Relaxed structures from a DFT study of Al substituting for Ru at the Σ5 (210)[001] symmetric tilt grain boundary in CsCl-type RuAl

They can include metastable forms and reference structures, such as a clean host or a free molecule. Learned potentials proposed many of the starting structures, and made any amorphous part.

A slab (102 Al and 102 Ru atoms, net moment 1.7 μB), relaxed in r2SCAN with the first 36 atoms held:
204
Lattice="8.9491 0 0 0 13.3405 0 0 0 34.93" pbc="T T F"
Al 1.495 3.651 14.6
Al 4.478 3.651 14.6
Al 7.461 3.651 14.6
Ru 0.003 8.196 14.879
Ru 2.986 8.196 14.879
Ru 5.969 8.196 14.879
Ru 0.003 1.522 14.97
Ru 2.986 1.522 14.97
Ru 5.969 1.522 14.97
Al 1.495 12.817 15.51
Al 4.478 12.817 15.51
Al 7.461 12.817 15.51
Ru 1.495 6.225 15.707
Ru 4.478 6.225 15.707
Ru 7.461 6.225 15.707
Ru 0.003 10.901 16.637
Ru 2.986 10.901 16.637
Ru 5.969 10.901 16.637
Al 1.495 8.833 16.731
Al 4.478 8.833 16.731
Al 7.461 8.833 16.731
Al 1.495 2.046 16.805
Al 4.478 2.046 16.805
Al 7.461 2.046 16.805
Ru 0.003 4.036 16.999
Ru 2.986 4.036 16.999
Ru 5.969 4.036 16.999
Al 1.495 5.83 18.106
Al 4.478 5.83 18.106
Al 7.461 5.83 18.106
Al 1.495 12.474 18.094
Al 4.478 12.474 18.094
Al 7.461 12.474 18.094
Ru 0.003 7.904 18.471
Ru 2.986 7.904 18.471
Ru 5.969 7.904 18.471
Al 1.494 0.699 6.54
Al 4.478 0.699 6.54
Al 7.461 0.699 6.54
Al 1.495 7.336 6.501
Al 4.478 7.336 6.501
Al 7.461 7.336 6.501
Ru 0.003 5.449 7.019
Ru 2.986 5.449 7.019
Ru 5.969 5.449 7.019
Ru 0.003 12.149 7.021
Ru 2.986 12.149 7.021
Ru 5.969 12.149 7.021
Al 1.495 3.527 7.737
Al 4.478 3.527 7.737
Al 7.461 3.527 7.737
Al 1.495 10.203 7.707
Al 4.478 10.203 7.707
Al 7.461 10.203 7.707
Ru 0.003 1.567 8.327
Ru 2.986 1.567 8.327
Ru 5.969 1.567 8.327
Ru 0.003 8.224 8.272
Ru 2.986 8.224 8.272
Ru 5.969 8.224 8.272
Al 1.495 6.177 9.002
Al 4.478 6.177 9.002
Al 7.461 6.177 9.002
Al 1.495 12.86 9.025
Al 4.478 12.86 9.025
Al 7.461 12.86 9.025
Ru 0.003 4.186 9.704
Ru 2.986 4.186 9.704
Ru 5.969 4.186 9.704
Ru 0.003 10.868 9.675
Ru 2.986 10.868 9.675
Ru 5.969 10.868 9.675
Al 1.495 8.878 10.322
Al 4.478 8.878 10.322
Al 7.461 8.878 10.322
Al 1.495 2.233 10.421
Al 4.478 2.233 10.421
Al 7.461 2.233 10.421
Ru 0.004 0.225 11
Ru 2.986 0.225 11
Ru 5.97 0.225 11
Ru 0.004 6.862 10.974
Ru 2.987 6.862 10.974
Ru 5.97 6.862 10.974
Al 1.495 4.878 11.65
Al 4.478 4.878 11.65
Al 7.461 4.878 11.65
Al 1.495 11.549 11.64
Al 4.478 11.549 11.64
Al 7.461 11.549 11.64
Ru 0.004 9.561 12.336
Ru 2.986 9.561 12.336
Ru 5.97 9.561 12.336
Ru 0.004 2.963 12.469
Ru 2.987 2.963 12.469
Ru 5.97 2.963 12.469
Al 1.495 7.555 12.891
Al 4.478 7.555 12.891
Al 7.461 7.555 12.891
Al 1.495 0.892 12.957
Al 4.478 0.892 12.957
Al 7.461 0.892 12.957
Ru 0.003 12.207 13.645
Ru 2.986 12.207 13.645
Ru 5.969 12.207 13.645
Ru 0.004 5.592 13.73
Ru 2.986 5.592 13.73
Ru 5.97 5.592 13.73
Al 1.495 10.282 14.361
Al 4.478 10.282 14.361
Al 7.461 10.282 14.361
Ru 0.003 1.187 18.533
Ru 2.986 1.187 18.533
Ru 5.969 1.187 18.533
Al 1.494 3.24 19.197
Al 4.478 3.24 19.197
Al 7.461 3.24 19.198
Al 1.495 9.863 19.253
Al 4.477 9.863 19.253
Al 7.461 9.863 19.255
Ru 0.004 5.191 19.944
Ru 2.987 5.19 19.943
Ru 5.97 5.191 19.944
Ru 0.004 11.814 19.919
Ru 2.987 11.814 19.918
Ru 5.97 11.814 19.919
Al 1.495 0.504 20.577
Al 4.478 0.504 20.577
Al 7.461 0.504 20.577
Al 1.495 7.21 20.562
Al 4.478 7.21 20.562
Al 7.461 7.21 20.563
Ru 0.003 2.505 21.189
Ru 2.986 2.506 21.188
Ru 5.97 2.505 21.188
Ru 0.006 9.169 21.229
Ru 2.987 9.168 21.23
Ru 5.968 9.169 21.229
Al 1.496 4.487 21.914
Al 4.477 4.487 21.914
Al 7.461 4.488 21.914
Al 1.496 11.145 21.946
Al 4.478 11.144 21.946
Al 7.461 11.144 21.946
Ru 0.005 6.517 22.575
Ru 2.987 6.516 22.573
Ru 5.968 6.516 22.575
Ru 0.003 13.147 22.566
Ru 2.986 13.147 22.566
Ru 5.97 13.147 22.566
Al 1.497 1.827 23.181
Al 4.476 1.827 23.181
Al 7.461 1.827 23.182
Al 1.5 8.495 23.232
Al 4.474 8.495 23.232
Al 7.461 8.498 23.22
Ru 0.005 3.82 23.885
Ru 2.986 3.822 23.887
Ru 5.967 3.82 23.885
Ru 0.004 10.452 23.942
Ru 2.987 10.454 23.944
Ru 5.97 10.453 23.941
Al 1.499 5.831 24.51
Al 4.474 5.831 24.51
Al 7.461 5.826 24.502
Al 1.496 12.463 24.568
Al 4.478 12.463 24.568
Al 7.461 12.466 24.57
Ru 0.007 1.12 25.169
Ru 2.987 1.118 25.172
Ru 5.967 1.121 25.17
Ru 2.987 7.791 25.382
Ru 5.981 7.796 25.363
Ru 8.943 7.796 25.362
Al 1.506 3.071 25.834
Al 4.469 3.072 25.835
Al 7.462 3.06 25.828
Al 1.495 9.861 25.924
Al 4.48 9.861 25.924
Al 7.462 9.877 25.921
Ru 0 5.103 26.471
Ru 2.987 5.136 26.498
Ru 5.974 5.103 26.471
Ru 0.009 11.91 26.662
Ru 2.988 11.903 26.663
Ru 5.967 11.91 26.662
Al 1.499 0.569 27.184
Al 4.476 0.569 27.184
Al 7.462 0.567 27.178
Ru 1.436 7.084 27.334
Ru 4.537 7.084 27.334
Ru 7.463 7.078 27.326
Ru 0.005 2.545 27.848
Ru 5.971 2.545 27.848
Ru 2.987 2.547 27.858
Ru 2.987 9.09 27.878
Ru 5.989 9.132 27.889
Ru 8.937 9.133 27.889
Al 1.49 4.477 28.381
Al 4.485 4.477 28.381
Al 7.462 4.474 28.375
Al 1.502 11.037 28.425
Al 4.473 11.036 28.425
Al 7.462 11.071 28.432
